Relaxed surfaces of ZrTaN3 (R3c)

Miller indices refer to the conventional cell with roughly a = 5.4 Å, c = 13.9 Å. A slab's termination, or an adsorbate's site, needn't be the most stable one. Unless it was free, the lattice is the bulk crystal's, which may come from another functional.

A (01-12) slab (18 N, 6 Ta and 6 Zr atoms), relaxed in r2SCAN with the first 10 atoms held:
30
Lattice="5.4095 0 0 0 5.7116 0 0 0 25.2059" pbc="T T F"
N 2.012 2.759 11.422
N 0.693 5.615 11.422
Zr 2.705 0.581 11.767
Zr 0 3.436 11.767
N 4.333 1.873 12.779
N 3.781 4.729 12.779
Ta 0 0.361 13.489
Ta 2.705 3.217 13.489
N 1.769 1.217 13.784
N 0.936 4.073 13.784
N 3.397 2.394 7.629
N 4.717 5.25 7.629
Zr 2.928 0.39 7.975
Zr 5.186 3.246 7.975
N 1.069 1.649 8.848
N 1.636 4.505 8.848
Ta 0.105 0.109 9.48
Ta 2.599 2.965 9.48
N 3.628 0.767 9.897
N 4.486 3.623 9.897
N 4.683 0.263 15.374
N 3.432 3.119 15.374
Zr 2.528 0.737 15.749
Zr 0.177 3.593 15.749
N 1.132 2.041 16.781
N 1.573 4.896 16.781
Ta 5.18 0.519 17.218
Ta 2.934 3.375 17.218
N 3.657 1.54 17.676
N 4.458 4.396 17.676

A (10-14) slab (48 N, 16 Ta and 16 Zr atoms), relaxed in r2SCAN with the first 32 atoms held:
80
Lattice="9.5471 0 0 3.417 8.9146 0 0 0 26.3912" pbc="T T F"
Zr 2.056 1.414 11.561
Zr 5.297 3.642 11.561
Zr 8.538 5.871 11.561
Zr 11.779 8.1 11.561
Ta 4.99 0.149 11.908
Ta 8.231 2.377 11.908
Ta 1.925 4.606 11.908
Ta 5.166 6.835 11.908
N 6.897 0.619 12.21
N 9.353 3.989 12.21
N 3.831 5.077 12.21
N 6.288 8.447 12.21
N 2.181 2.806 13.196
N 6.642 3.261 13.196
N 8.663 7.263 13.196
N 3.577 7.718 13.196
N 4.578 1.001 13.925
N 8.879 1.688 13.925
N 11.06 5.459 13.925
N 5.814 6.145 13.925
Zr 6.653 1.293 14.409
Zr 9.894 3.521 14.409
Zr 3.588 5.75 14.409
Zr 6.829 7.979 14.409
Ta 0.04 0.028 14.756
Ta 3.281 2.256 14.756
Ta 6.522 4.485 14.756
Ta 9.763 6.714 14.756
N 1.947 0.498 15.058
N 4.403 3.868 15.058
N 8.429 4.956 15.058
N 10.885 8.326 15.058
N 2.473 3.06 7.598
N 3.985 8.032 7.611
N 4.879 1.062 8.227
N 11.462 5.744 8.242
N 6.296 6.462 8.183
N 8.938 1.986 8.286
Zr 4 6.269 8.488
Zr 10.403 3.656 8.572
Zr 7.074 8.371 8.816
Zr 6.934 1.475 8.898
Ta 3.641 2.519 8.922
Ta 0.294 0.36 8.961
N 4.957 4.074 9.175
Ta 6.769 4.975 9.187
N 8.811 5.258 9.246
Ta 10.244 6.72 9.222
N 11.155 8.573 9.395
N 2.274 0.803 9.455
N 2.058 3.417 10.347
N 7.124 2.916 10.397
N 4.05 7.332 10.354
N 8.438 7.842 10.357
N 6.486 5.591 11.041
N 4.317 1.827 11.136
N 10.716 6.281 11.084
N 9.514 1.083 11.155
N 6.817 2.744 16.012
N 1.754 3.228 15.959
N 3.74 7.125 16.001
N 8.199 7.606 16.035
N 6.097 5.422 16.726
N 10.444 6.036 16.771
N 9.193 0.743 16.912
N 3.789 1.659 17.056
Zr 11.235 8.089 17.138
Zr 1.765 0.991 17.169
Zr 4.961 3.423 17.342
Ta 11.149 4.417 17.444
Zr 8.228 5.509 17.427
Ta 4.783 6.519 17.485
Ta 7.728 2.29 17.664
Ta 8.038 8.553 17.703
N 6.507 0.485 17.878
N 9.388 3.662 17.986
N 3.525 4.984 18.05
N 5.772 8.192 18.022
N 6.521 3.305 18.651
N 8.3 6.996 18.725

A (01-15) slab (30 N, 10 Ta and 10 Zr atoms), relaxed in r2SCAN with the first 18 atoms held:
50
Lattice="5.4095 0 0 2.7047 9.1559 0 0 0 26.9844" pbc="T T F"
Zr 2.705 8.471 11.522
Ta 2.705 4.954 11.761
N 7.038 6.625 11.767
N 0.693 1.431 12.144
N 4.474 5.602 12.394
Zr 2.705 1.895 12.746
N 3.781 0.049 12.99
Ta 5.409 7.535 12.985
N 2.012 4.012 13.367
N 3.64 8.182 13.617
Zr 5.409 4.476 13.969
Ta 5.409 0.959 14.208
N 4.333 2.63 14.214
N 6.102 6.592 14.591
N 1.769 1.607 14.84
Zr 2.705 7.056 15.193
Ta 2.705 3.54 15.431
N 3.781 5.21 15.437
N 2.553 4.805 7.347
N 3.848 8.127 7.91
Zr 5.623 0.87 8.058
Ta 2.732 6.434 8.23
N 4.728 2.714 8.58
N 6.343 6.974 8.791
Zr 2.83 3.476 8.859
N 1.882 1.428 8.958
Ta 5.365 8.667 9.247
N 4.584 0.321 9.837
N 3.442 5.495 9.77
Zr 5.462 5.793 10.326
Ta 5.324 2.443 10.499
N 6.56 4.023 10.508
N 4.719 8.018 10.901
N 3.671 3.057 11.213
N 7.401 9.136 15.768
N 6.349 4.174 16.098
Zr 2.752 0.391 16.321
Ta 5.369 6.173 16.674
N 4.315 7.796 16.695
N 3.393 2.62 17.072
N 7.192 6.749 17.251
Zr 5.514 3.291 17.732
N 1.068 1.193 17.935
Ta 2.628 8.505 18.093
N 4.684 5.134 18.191
N 3.743 0.371 18.577
Ta 2.558 1.932 18.761
Zr 2.721 5.57 18.766
N 1.741 3.678 19.21
N 2.971 7.397 19.541
